Relaxed structures: Pnma GeSe(100) on R-3m CdCN2(11-20)

5 cells of GeSe(100) on 3 of CdCN2(11-20), with [011] along [1-100]; the film is strained by +3.3% and −0.1% in the plane and −0.7% along its normal. The learned potential PET-MAD placed the film on the substrate, for up to three pairs of terminations. DFT then relaxed up to 6 Å on each side of the interface, with the rest of the substrate held and the rest of the film rigid, and the same atoms of each slab alone.

The interface (33 C, 33 Cd, 50 Ge, 66 N and 50 Se atoms), relaxed in r2SCAN+rVV10:
232
Lattice="-2.3672 5.6427 0 -13.4506 -5.6427 0 0 0 60.48" pbc="T T F"
N -13.009 -3.518 7.884
C -11.993 -2.825 7.873
N -10.979 -2.129 7.883
N -5.707 -2.129 7.883
N -10.103 2.125 7.884
N -4.831 2.125 7.884
C -9.088 2.818 7.873
C -3.815 2.818 7.873
N -2.801 3.514 7.883
Cd -15.811 -0.002 8.084
Cd -10.538 -0.002 8.084
Cd -5.266 -0.002 8.084
Cd -14.631 -2.82 9.503
Cd -9.358 -2.82 9.503
Cd -6.453 2.823 9.503
N -14.257 -0.567 9.704
N -8.985 -0.567 9.704
N -3.712 -0.567 9.704
C -13.174 0.001 9.687
C -7.901 0.001 9.687
C -2.629 0.001 9.687
N -12.092 0.571 9.698
N -6.819 0.571 9.698
N -1.547 0.571 9.698
Cd -13.448 -5.642 11.431
N -13.124 -3.313 11.375
C -11.998 -2.821 11.38
C -6.726 -2.821 11.38
N -10.873 -2.328 11.375
N -5.6 -2.328 11.375
Cd -10.543 0.001 11.431
Cd -5.27 0.001 11.431
N -10.219 2.33 11.375
N -4.946 2.33 11.375
C -3.82 2.821 11.38
N -2.695 3.315 11.375
Cd -9.362 -2.821 13.146
N -14.316 -0.476 13.146
N -9.043 -0.476 13.146
N -3.77 -0.476 13.146
C -13.181 0 13.146
C -7.909 0 13.146
C -2.636 0 13.146
N -12.047 0.476 13.146
N -6.775 0.476 13.146
N -1.502 0.476 13.146
Cd -6.456 2.821 13.146
Cd -1.184 2.821 13.146
N -13.132 -3.297 14.912
N -7.859 -3.297 14.912
C -11.998 -2.821 14.912
C -6.725 -2.821 14.912
N -10.864 -2.345 14.912
N -5.591 -2.345 14.912
Cd -10.545 0 14.912
Cd -5.273 0 14.912
Cd 0 0 14.912
N -4.954 2.346 14.912
C -3.82 2.821 14.912
N -2.686 3.297 14.912
Cd -9.362 -2.821 16.679
N -14.316 -0.476 16.679
N -9.043 -0.476 16.679
N -3.77 -0.476 16.679
C -13.181 0 16.679
C -7.909 0 16.679
C -2.636 0 16.679
N -12.047 0.476 16.679
N -6.775 0.476 16.679
N -1.502 0.476 16.679
Cd -6.456 2.821 16.679
Cd -1.184 2.821 16.679
N -13.132 -3.297 18.445
N -7.859 -3.297 18.445
C -11.998 -2.821 18.445
C -6.725 -2.821 18.445
N -10.864 -2.346 18.445
N -5.591 -2.346 18.445
Cd -10.545 0 18.445
Cd -5.273 0 18.445
Cd 0 0 18.445
N -4.954 2.346 18.445
C -3.82 2.821 18.445
N -2.686 3.297 18.445
Cd -9.362 -2.821 20.211
N -14.316 -0.476 20.211
N -9.043 -0.476 20.211
N -3.77 -0.476 20.211
C -13.181 0 20.211
C -7.909 0 20.211
C -2.636 0 20.211
N -12.047 0.476 20.211
N -6.775 0.476 20.211
N -1.502 0.476 20.211
Cd -6.456 2.821 20.211
Cd -1.184 2.821 20.211
Cd -5.263 -0.007 21.943
N -4.933 2.332 21.941
C -3.803 2.818 21.948
N -13.12 -3.309 21.954
N -7.87 -3.286 21.968
C -11.997 -2.812 21.961
C -6.731 -2.824 21.976
N -10.873 -2.315 21.97
Cd -15.807 -0.006 21.954
Cd -10.554 0.021 21.954
N -7.96 3.283 21.991
N -2.675 3.301 21.958
N -14.277 -0.502 23.733
N -9.044 -0.457 23.724
N -3.728 -0.513 23.68
C -7.907 0.003 23.717
C -2.611 -0.012 23.698
N -6.772 0.461 23.715
N -1.493 0.491 23.718
Cd -6.412 2.806 23.739
Cd -14.588 -2.831 23.777
Cd -9.387 -2.776 23.775
C -13.171 0.024 23.755
N -12.062 0.55 23.77
N -4.873 2.14 25.337
N -10.056 2.3 25.311
C -3.815 2.775 25.316
N -2.776 3.414 25.304
N -12.99 -3.46 25.36
C -11.955 -2.806 25.41
C -6.623 -2.764 25.365
N -10.911 -2.151 25.445
Cd -5.233 -0.017 25.396
Cd -10.523 0.068 25.4
Cd -2.376 5.612 25.4
N -5.514 -2.211 25.484
Ge -7.549 2.564 27.904
Ge -8.849 -2.129 28.038
Ge -12.563 -0.93 28.14
Ge -0.229 0.425 28.148
Ge -3.925 1.391 28.139
Se -6.547 -0.91 28.241
Se -10.215 0.076 28.239
Se -5.229 3.61 28.252
Se -11.384 -4.266 28.413
Se -1.615 2.5 28.373
Se -7.696 1.918 30.541
Se -2.818 5.265 30.516
Se -8.939 -2.606 30.57
Se -12.607 -1.479 30.606
Se -4.091 0.766 30.583
Ge -6.425 -0.281 30.749
Ge -5.161 4.186 30.727
Ge -9.962 0.878 30.787
Ge -1.471 3.087 30.848
Ge -11.243 -3.661 30.891
Ge -13.419 -4.225 33.503
Ge -4.875 -1.968 33.503
Ge -8.512 -0.839 33.503
Ge -12.149 0.289 33.503
Ge -3.605 2.546 33.503
Se -10.818 -1.899 33.789
Se -14.455 -0.771 33.789
Se -2.274 0.358 33.789
Se -5.911 1.486 33.789
Se -9.548 2.615 33.789
Se -13.268 -3.592 35.98
Se -4.724 -1.335 35.98
Se -8.361 -0.206 35.98
Se -11.998 0.922 35.98
Se -3.455 3.179 35.98
Ge -10.964 -2.532 36.268
Ge -14.601 -1.404 36.268
Ge -2.42 -0.275 36.268
Ge -6.057 0.853 36.268
Ge -9.694 1.982 36.268
Ge -8.843 -2.001 38.921
Ge -12.48 -0.872 38.921
Ge -0.299 0.256 38.921
Ge -3.936 1.385 38.921
Ge -7.573 2.513 38.921
Se -11.446 -4.324 39.206
Se -6.539 -0.938 39.206
Se -10.176 0.19 39.206
Se -1.633 2.447 39.206
Se -5.269 3.576 39.206
Se -8.994 -2.632 41.399
Se -12.631 -1.504 41.399
Se -4.087 0.753 41.399
Se -7.724 1.882 41.399
Se -2.817 5.268 41.399
Ge -11.297 -3.695 41.684
Ge -6.391 -0.309 41.684
Ge -10.027 0.82 41.684
Ge -1.484 3.077 41.684
Ge -5.121 4.205 41.684
Ge -13.419 -4.225 44.33
Ge -4.875 -1.968 44.33
Ge -8.512 -0.839 44.33
Ge -12.149 0.289 44.33
Ge -3.605 2.546 44.33
Se -10.818 -1.899 44.616
Se -14.455 -0.771 44.616
Se -2.274 0.358 44.616
Se -5.911 1.486 44.616
Se -9.548 2.615 44.616
Se -13.268 -3.592 46.806
Se -4.724 -1.335 46.806
Se -8.361 -0.206 46.806
Se -11.998 0.922 46.806
Se -3.455 3.179 46.806
Ge -10.964 -2.532 47.095
Ge -14.601 -1.404 47.095
Ge -2.42 -0.275 47.095
Ge -6.057 0.853 47.095
Ge -9.694 1.982 47.095
Ge -8.789 -2.007 49.859
Ge -12.426 -0.879 49.859
Ge -0.245 0.25 49.859
Ge -3.882 1.379 49.859
Ge -7.519 2.507 49.859
Se -11.389 -4.325 50.097
Se -6.482 -0.939 50.097
Se -10.119 0.189 50.097
Se -1.575 2.446 50.097
Se -5.212 3.575 50.097
Se -8.937 -2.645 52.317
Se -12.574 -1.516 52.317
Se -4.03 0.741 52.317
Se -7.667 1.869 52.317
Se -2.76 5.255 52.317
Ge -11.254 -3.716 52.551
Ge -6.347 -0.33 52.551
Ge -9.985 0.798 52.551
Ge -1.441 3.055 52.551
Ge -5.078 4.184 52.551

The strained slab of Pnma GeSe(100) alone (50 Ge and 50 Se atoms), relaxed in r2SCAN+rVV10:
100
Lattice="-2.3672 5.6427 0 -13.4506 -5.6427 0 0 0 38.4" pbc="T T F"
Ge -8.828 -2.022 6.976
Ge -12.466 -0.892 6.976
Ge -0.285 0.233 6.976
Ge -3.921 1.365 6.978
Ge -7.559 2.492 6.976
Se -11.422 -4.34 7.195
Se -6.513 -0.954 7.195
Se -10.151 0.174 7.195
Se -1.605 2.43 7.195
Se -5.245 3.56 7.194
Se -8.965 -2.634 9.429
Se -12.603 -1.506 9.428
Se -4.057 0.75 9.429
Se -7.696 1.879 9.429
Se -2.789 5.265 9.429
Ge -11.277 -3.707 9.664
Ge -6.37 -0.321 9.664
Ge -10.008 0.808 9.664
Ge -1.464 3.064 9.664
Ge -5.1 4.191 9.665
Ge -13.445 -4.225 12.406
Ge -4.902 -1.968 12.406
Ge -8.539 -0.839 12.406
Ge -12.176 0.289 12.406
Ge -3.632 2.546 12.406
Se -10.844 -1.899 12.693
Se -14.481 -0.771 12.693
Se -2.3 0.358 12.693
Se -5.938 1.486 12.693
Se -9.574 2.615 12.693
Se -13.295 -3.592 14.883
Se -4.751 -1.335 14.883
Se -8.388 -0.207 14.883
Se -12.025 0.922 14.883
Se -3.481 3.179 14.883
Ge -10.991 -2.532 15.171
Ge -14.628 -1.404 15.171
Ge -2.447 -0.275 15.171
Ge -6.084 0.853 15.171
Ge -9.721 1.982 15.171
Ge -8.869 -2.001 17.824
Ge -12.507 -0.872 17.824
Ge -0.326 0.256 17.824
Ge -3.963 1.385 17.824
Ge -7.6 2.513 17.824
Se -11.472 -4.324 18.11
Se -6.566 -0.939 18.11
Se -10.203 0.19 18.11
Se -1.659 2.447 18.11
Se -5.296 3.575 18.11
Se -9.02 -2.632 20.302
Se -12.657 -1.504 20.302
Se -4.114 0.753 20.302
Se -7.751 1.882 20.302
Se -2.844 5.267 20.302
Ge -11.324 -3.695 20.588
Ge -6.417 -0.309 20.588
Ge -10.054 0.819 20.588
Ge -1.51 3.076 20.588
Ge -5.147 4.205 20.588
Ge -13.445 -4.225 23.233
Ge -4.902 -1.968 23.233
Ge -8.539 -0.839 23.233
Ge -12.176 0.289 23.233
Ge -3.632 2.546 23.233
Se -10.844 -1.899 23.519
Se -14.481 -0.771 23.519
Se -2.3 0.358 23.519
Se -5.938 1.486 23.519
Se -9.574 2.615 23.519
Se -13.295 -3.592 25.71
Se -4.751 -1.335 25.71
Se -8.388 -0.207 25.71
Se -12.025 0.922 25.71
Se -3.481 3.179 25.71
Ge -10.991 -2.532 25.998
Ge -14.628 -1.404 25.998
Ge -2.447 -0.275 25.998
Ge -6.084 0.853 25.998
Ge -9.721 1.982 25.998
Ge -8.815 -2.007 28.762
Ge -12.452 -0.879 28.762
Ge -0.271 0.25 28.762
Ge -3.908 1.378 28.762
Ge -7.545 2.507 28.762
Se -11.415 -4.325 29
Se -6.508 -0.94 29
Se -10.145 0.189 29
Se -1.602 2.446 29
Se -5.239 3.575 29
Se -8.963 -2.645 31.22
Se -12.6 -1.517 31.22
Se -4.056 0.74 31.22
Se -7.693 1.869 31.22
Se -2.786 5.255 31.22
Ge -11.281 -3.716 31.455
Ge -6.374 -0.331 31.455
Ge -10.011 0.798 31.455
Ge -1.467 3.055 31.455
Ge -5.104 4.184 31.455
